Relaxed structures: P213 CoSi(100) on P6/mmm YGa2(10-11)

5 cells of CoSi(100) on 4 of YGa2(10-11), with [010] along [1-210]; the film is strained by +0.0% and −4.9% in the plane and +2.2% along its normal. The learned potential PET-MAD placed the film on the substrate, for up to three pairs of terminations. DFT then relaxed up to 6 Å on each side of the interface, with the rest of the substrate held and the rest of the film rigid, and the same atoms of each slab alone.

The interface (60 Co, 40 Ga, 60 Si and 20 Y atoms), relaxed in r2SCAN+rVV10:
180
Lattice="4.1638 0 0 0 21.8725 0 0 0 38.4" pbc="T T F"
Ga 2.072 3.343 6.574
Ga 4.154 8.811 6.574
Ga 2.072 14.279 6.574
Ga 4.154 19.747 6.574
Y 4.153 1.321 6.973
Y 2.071 6.789 6.973
Y 4.153 12.257 6.973
Y 2.071 17.725 6.973
Ga 4.154 4.479 7.224
Ga 2.072 9.947 7.224
Ga 4.154 15.415 7.224
Ga 2.072 20.884 7.224
Ga 2.078 0.596 9.158
Ga 4.16 6.064 9.158
Ga 2.078 11.532 9.158
Ga 4.16 17 9.158
Y 2.082 3.807 9.66
Y 0 9.275 9.66
Y 2.082 14.743 9.66
Y 0 20.212 9.66
Ga 4.16 1.441 10.085
Ga 2.078 6.91 10.085
Ga 4.16 12.378 10.085
Ga 2.078 17.846 10.085
Ga 0 3.05 11.874
Ga 2.082 8.518 11.874
Ga 0 13.986 11.874
Ga 2.082 19.454 11.874
Y 2.082 0.712 12.326
Y 0 6.18 12.326
Y 2.082 11.649 12.326
Y 0 17.117 12.326
Ga 2.082 3.843 12.778
Ga 0 9.311 12.778
Ga 2.082 14.779 12.778
Ga 0 20.247 12.778
Ga 2.022 5.551 14.516
Ga 2.135 16.404 14.54
Ga 0.002 10.931 14.566
Ga 4.16 21.822 14.558
Y 4.123 3.081 14.955
Y 2.041 8.562 15.002
Y 0.068 14.064 15.134
Y 2.102 19.521 15.142
Ga 2.073 0.817 15.434
Ga 2.086 11.709 15.508
Ga 0.063 17.27 15.476
Ga 4.091 6.133 15.648
Ga 1.988 2.434 17.271
Ga 4.096 7.94 17.358
Ga 2.245 13.226 17.428
Y 2.297 16.273 17.529
Y 0.052 0.122 17.586
Ga 0.031 18.662 17.557
Y 4.11 11.016 17.716
Ga 4.012 3.628 17.84
Y 1.929 5.692 17.877
Ga 2.015 9.086 17.877
Ga 0.228 14.345 18.208
Ga 2.149 19.733 18.362
Co 3.238 8.834 19.859
Si 1.147 12.431 19.936
Co 3.187 13.287 19.911
Co 3.132 17.753 19.858
Co 3.145 0.111 20.007
Si 1.215 3.618 20.009
Co 3.291 4.484 19.984
Si 1.144 7.925 19.957
Si 1.035 16.871 20
Si 1.065 21.157 20.114
Si 3.286 2.294 20.645
Si 3.2 15.519 20.605
Si 3.311 6.659 20.654
Co 1.171 10.161 20.73
Si 3.282 11.056 20.665
Co 1.101 14.642 20.78
Si 3.252 19.841 20.797
Co 1.166 1.449 20.887
Co 1.209 5.804 20.88
Co 1.127 18.973 20.915
Co 2.058 8.016 22.095
Si 4.091 8.898 22.148
Co 2.009 12.382 22.086
Si 4.052 13.278 22.137
Co 1.996 16.769 22.126
Si 4.038 0.165 22.231
Co 2.067 3.629 22.159
Si 4.102 4.509 22.204
Si 4.03 17.647 22.197
Co 1.995 21.141 22.211
Si 1.995 1.499 23.027
Si 2.023 5.878 23.016
Si 1.997 10.237 22.959
Co 4.113 11.123 23.033
Si 1.973 14.612 22.968
Co 4.09 15.501 23.047
Si 1.972 18.985 23.046
Co 4.117 2.381 23.09
Co 4.136 6.769 23.067
Co 4.09 19.878 23.105
Co 3.257 8.947 24.348
Co 3.245 13.313 24.341
Co 3.245 0.187 24.396
Si 1.218 3.684 24.43
Co 3.264 4.564 24.373
Si 1.215 8.066 24.418
Si 1.201 12.429 24.404
Si 1.196 16.792 24.424
Co 3.244 17.672 24.379
Si 1.196 21.183 24.448
Si 3.287 2.341 25.245
Si 3.287 6.715 25.245
Si 3.287 11.09 25.245
Si 3.287 15.464 25.245
Si 3.287 19.839 25.245
Co 1.168 1.45 25.3
Co 1.168 5.824 25.3
Co 1.168 10.199 25.3
Co 1.168 14.573 25.3
Co 1.168 18.948 25.3
Co 2.022 3.639 26.603
Co 2.022 8.013 26.603
Co 2.022 12.388 26.603
Co 2.022 16.762 26.603
Co 2.022 21.137 26.603
Si 4.067 0.157 26.659
Si 4.067 4.531 26.659
Si 4.067 8.906 26.659
Si 4.067 13.28 26.659
Si 4.067 17.655 26.659
Si 1.984 1.499 27.473
Co 4.102 2.381 27.52
Si 1.984 5.874 27.473
Co 4.102 6.755 27.52
Si 1.984 10.248 27.473
Co 4.102 11.13 27.52
Si 1.984 14.623 27.473
Co 4.102 15.505 27.52
Si 1.984 18.997 27.473
Co 4.102 19.879 27.52
Co 3.243 0.201 28.793
Co 3.243 4.575 28.793
Co 3.243 8.95 28.793
Co 3.243 13.324 28.793
Co 3.243 17.699 28.793
Si 1.193 3.685 28.884
Si 1.193 8.059 28.884
Si 1.193 12.434 28.884
Si 1.193 16.808 28.884
Si 1.193 21.183 28.884
Co 1.167 1.45 29.698
Si 3.285 2.335 29.706
Co 1.167 5.825 29.698
Si 3.285 6.709 29.706
Co 1.167 10.199 29.698
Si 3.285 11.084 29.706
Co 1.167 14.574 29.698
Si 3.285 15.458 29.706
Co 1.167 18.948 29.698
Si 3.285 19.833 29.706
Co 2.028 3.692 30.986
Co 2.028 8.066 30.986
Co 2.028 12.441 30.986
Co 2.028 16.815 30.986
Co 2.028 21.19 30.986
Si 4.085 0.193 31.275
Si 4.085 4.568 31.275
Si 4.085 8.942 31.275
Si 4.085 13.317 31.275
Si 4.085 17.691 31.275
Co 4.128 2.371 31.83
Co 4.128 6.745 31.83
Co 4.128 11.12 31.83
Co 4.128 15.494 31.83
Co 4.128 19.869 31.83
Si 2.048 1.534 31.904
Si 2.048 5.908 31.904
Si 2.048 10.283 31.904
Si 2.048 14.657 31.904
Si 2.048 19.032 31.904

The strained slab of P213 CoSi(100) alone (60 Co and 60 Si atoms), relaxed in r2SCAN+rVV10:
120
Lattice="4.1638 0 0 0 21.8725 0 0 0 25.6" pbc="T T F"
Si 1.116 3.716 6.836
Si 1.116 8.09 6.836
Si 1.116 12.465 6.836
Si 1.116 16.839 6.836
Si 1.116 21.214 6.836
Co 3.199 0.184 6.885
Co 3.199 4.558 6.885
Co 3.199 8.933 6.885
Co 3.199 13.307 6.885
Co 3.199 17.682 6.885
Si 3.248 2.373 7.456
Si 3.249 6.747 7.457
Si 3.248 11.122 7.456
Si 3.249 15.496 7.457
Si 3.248 19.871 7.457
Co 1.139 1.505 7.719
Co 1.139 5.88 7.719
Co 1.139 10.254 7.719
Co 1.139 14.628 7.719
Co 1.139 19.003 7.719
Si 4.046 0.155 9.027
Co 1.999 3.643 9.004
Si 4.046 4.53 9.027
Co 1.999 8.017 9.004
Si 4.046 8.904 9.027
Co 1.999 12.392 9.004
Si 4.046 13.279 9.027
Co 1.999 16.766 9.004
Si 4.046 17.653 9.027
Co 1.999 21.141 9.004
Si 1.977 1.502 9.853
Co 4.091 2.393 9.919
Si 1.976 5.876 9.853
Co 4.091 6.768 9.919
Si 1.976 10.251 9.853
Co 4.091 11.142 9.919
Si 1.976 14.625 9.853
Co 4.091 15.517 9.919
Si 1.976 19 9.853
Co 4.091 19.891 9.919
Co 3.242 0.194 11.218
Co 3.242 4.568 11.218
Co 3.242 8.943 11.218
Co 3.242 13.317 11.218
Co 3.242 17.692 11.218
Si 1.197 3.687 11.272
Si 1.197 8.062 11.272
Si 1.197 12.436 11.272
Si 1.197 16.811 11.272
Si 1.197 21.185 11.272
Co 1.158 1.456 12.15
Si 3.276 2.347 12.095
Co 1.158 5.831 12.15
Si 3.276 6.722 12.095
Co 1.158 10.206 12.15
Si 3.276 11.096 12.095
Co 1.158 14.58 12.15
Si 3.276 15.471 12.095
Co 1.158 18.954 12.15
Si 3.276 19.845 12.095
Si 4.057 0.163 13.509
Co 2.012 3.645 13.453
Si 4.057 4.538 13.509
Co 2.012 8.02 13.453
Si 4.057 8.912 13.509
Co 2.012 12.394 13.453
Si 4.057 13.287 13.509
Co 2.012 16.769 13.453
Si 4.057 17.661 13.509
Co 2.012 21.143 13.453
Si 1.974 1.506 14.323
Si 1.974 5.88 14.323
Si 1.974 10.255 14.323
Si 1.974 14.629 14.323
Si 1.974 19.004 14.323
Co 4.092 2.388 14.37
Co 4.092 6.762 14.37
Co 4.092 11.136 14.37
Co 4.092 15.511 14.37
Co 4.092 19.886 14.37
Co 3.233 0.207 15.643
Co 3.233 4.582 15.643
Co 3.233 8.956 15.643
Co 3.233 13.331 15.643
Co 3.233 17.705 15.643
Si 1.183 3.691 15.733
Si 1.183 8.066 15.733
Si 1.183 12.44 15.733
Si 1.183 16.815 15.733
Si 1.183 21.189 15.733
Co 1.157 1.457 16.547
Co 1.157 5.831 16.547
Co 1.157 10.206 16.547
Co 1.157 14.58 16.547
Co 1.157 18.955 16.547
Si 3.275 2.341 16.556
Si 3.275 6.716 16.556
Si 3.275 11.09 16.556
Si 3.275 15.465 16.556
Si 3.275 19.839 16.556
Co 2.018 3.698 17.836
Co 2.018 8.073 17.836
Co 2.018 12.447 17.836
Co 2.018 16.822 17.836
Co 2.018 21.196 17.836
Si 4.075 0.2 18.124
Si 4.075 4.574 18.124
Si 4.075 8.949 18.124
Si 4.075 13.323 18.124
Si 4.075 17.698 18.124
Co 4.118 2.377 18.68
Co 4.118 6.752 18.68
Co 4.118 11.126 18.68
Co 4.118 15.501 18.68
Co 4.118 19.875 18.68
Si 2.038 1.54 18.754
Si 2.038 5.915 18.754
Si 2.038 10.289 18.754
Si 2.038 14.664 18.754
Si 2.038 19.038 18.754
